Relaxed structures from a DFT study of interstitial N next to interstitial N in GaN (P63mc)

They can include metastable forms, forms that only their symmetry keeps from distorting, and reference structures, such as a clean host or a free molecule. Many lattices were held, and may come from another functional. Learned potentials proposed many of the starting structures, and made any amorphous part.

A supercell with the defect (78 Ga and 80 N atoms), relaxed in r2SCAN:
158
Lattice="11.1438 -2.7574 5.1846 -1.592 -8.2721 10.3692 6.3679 -5.5148 -10.3692" pbc="T T T"
N 8.753 -6.461 -8.48
N 7.429 -6.173 -8.397
Ga 6.199 -7.394 -7.694
N 6.347 -7.373 -5.769
N 12.783 -7.377 -5.764
N 4.788 -4.601 -5.832
N 9.601 -7.385 -5.715
Ga 6.368 -9.21 -5.162
Ga 4.761 -6.43 -5.161
Ga 7.96 -6.435 -5.206
Ga 9.562 -9.233 -5.125
Ga 11.197 -6.428 -5.131
N 3.188 -3.714 -3.284
N 6.372 -9.199 -3.219
N 9.546 -9.204 -3.193
N 12.698 -9.199 -3.217
N 15.824 -9.185 -3.224
N 4.776 -6.433 -3.218
N 7.962 -6.432 -3.247
N 11.147 -6.427 -3.198
N 6.362 -3.668 -3.217
Ga 4.765 -10.095 -2.599
Ga 7.956 -10.12 -2.567
Ga 11.13 -10.128 -2.567
Ga 14.272 -10.116 -2.578
Ga 6.374 -7.354 -2.6
Ga 9.546 -7.354 -2.592
Ga 12.731 -7.36 -2.59
Ga 15.898 -7.343 -2.597
Ga 4.776 -4.595 -2.586
Ga 7.955 -4.597 -2.595
N 6.304 -12.709 -0.82
N 3.19 -1.934 -0.818
N 4.754 -10.066 -0.651
N 7.958 -10.12 -0.62
N 11.142 -10.119 -0.621
N 14.319 -10.109 -0.628
N 6.378 -7.355 -0.647
N 9.551 -7.359 -0.641
N 12.733 -7.365 -0.645
N 3.178 -7.334 -0.64
N 4.79 -4.604 -0.636
N 7.962 -4.6 -0.644
N 11.143 -4.596 -0.641
Ga 1.553 -0.8 -0.413
Ga 7.932 -11.986 -0.001
Ga 11.132 -11.964 0.005
Ga 4.754 -11.901 -0.026
Ga 14.322 -11.949 0.001
Ga 6.367 -9.192 -0.006
Ga 9.547 -9.198 0.004
Ga 12.727 -9.196 0.013
Ga 4.786 -6.439 -0.012
Ga 7.964 -6.437 -0.002
Ga 11.145 -6.443 -0.017
Ga 14.328 -6.448 -0.035
Ga 3.193 -3.678 -0.025
Ga 6.376 -3.672 0.008
N 4.682 -11.83 1.927
N 6.37 -9.19 1.95
N 3.147 -9.146 1.944
N 4.8 -6.467 1.941
N 1.586 -6.401 1.949
N 11.152 -6.447 1.934
N 9.559 -3.672 1.932
N 11.135 -11.959 1.961
N 7.931 -11.945 1.985
N 14.321 -11.935 1.951
N 9.558 -9.195 1.957
N 12.729 -9.193 1.961
N 7.982 -6.449 1.951
N 3.25 -3.727 1.951
N 6.415 -3.709 1.966
N 9.819 -14.771 2.07
Ga 11.134 -4.609 2.527
Ga 9.561 -12.912 2.613
Ga 12.738 -12.87 2.592
Ga 7.967 -10.1 2.594
Ga 11.143 -10.121 2.594
Ga 14.323 -10.103 2.594
Ga 4.737 -10.03 2.588
Ga 6.392 -7.364 2.592
Ga 9.568 -7.362 2.594
Ga 12.743 -7.354 2.587
Ga 3.176 -7.323 2.577
Ga 4.838 -4.66 2.593
Ga 1.608 -4.565 2.594
Ga 7.996 -4.62 2.596
Ga 6.239 -12.648 2.66
Ga 6.56 -1.888 2.657
Ga 3.621 -2.049 2.806
N 14.336 -15.624 4.541
N 12.732 -12.868 4.548
N 1.596 -10.108 4.541
N 4.78 -10.101 4.537
N 7.965 -10.105 4.55
N 11.144 -10.112 4.548
N 6.381 -7.355 4.544
N 12.735 -7.352 4.544
N 3.197 -7.342 4.523
N 9.569 -7.346 4.548
N 1.601 -4.579 4.541
N 4.788 -4.604 4.55
N 7.973 -4.603 4.548
N 11.119 -4.591 4.488
N 9.55 -12.875 4.568
N 6.358 -12.843 4.577
Ga 12.762 -14.7 5.208
Ga 4.758 -11.93 5.213
Ga 7.967 -11.942 5.196
Ga 11.144 -11.947 5.187
Ga 14.312 -11.923 5.178
Ga 3.193 -9.177 5.164
Ga 6.371 -9.19 5.189
Ga 9.557 -9.186 5.183
Ga 12.73 -9.181 5.181
Ga 1.61 -6.423 5.152
Ga 4.79 -6.444 5.19
Ga 7.971 -6.437 5.188
Ga 11.161 -6.412 5.177
Ga 6.383 -3.698 5.209
Ga 9.554 -3.668 5.197
N 7.956 -11.948 7.142
N 11.136 -11.936 7.138
N 3.203 -9.183 7.1
N 6.362 -9.194 7.138
N 9.548 -9.188 7.133
N 1.631 -6.416 7.092
N 4.781 -6.441 7.138
N 7.955 -6.436 7.14
N 11.148 -6.419 7.134
N 12.72 -14.692 7.153
Ga 0.004 -7.279 7.643
Ga 1.619 -10.139 7.657
Ga 9.548 -12.858 7.78
Ga 12.725 -12.853 7.774
Ga 4.768 -10.103 7.8
Ga 7.953 -10.109 7.766
Ga 11.146 -10.096 7.763
Ga 3.189 -7.361 7.78
Ga 6.366 -7.361 7.783
Ga 9.549 -7.354 7.765
N 4.767 -10.107 9.748
N 7.954 -10.112 9.71
N 11.148 -10.097 9.715
N 3.186 -7.358 9.723
N 6.367 -7.356 9.735
N 9.552 -7.338 9.713
Ga 11.142 -11.941 10.34
Ga 9.536 -9.178 10.324
Ga 7.956 -11.945 10.351
Ga 3.137 -9.202 10.439
Ga 6.365 -9.195 10.373
N 1.346 -8.709 11.266
N 11.144 -11.931 12.295
N 6.463 -9.186 12.321
N 9.546 -9.153 12.256
Ga 8.021 -10.111 12.952
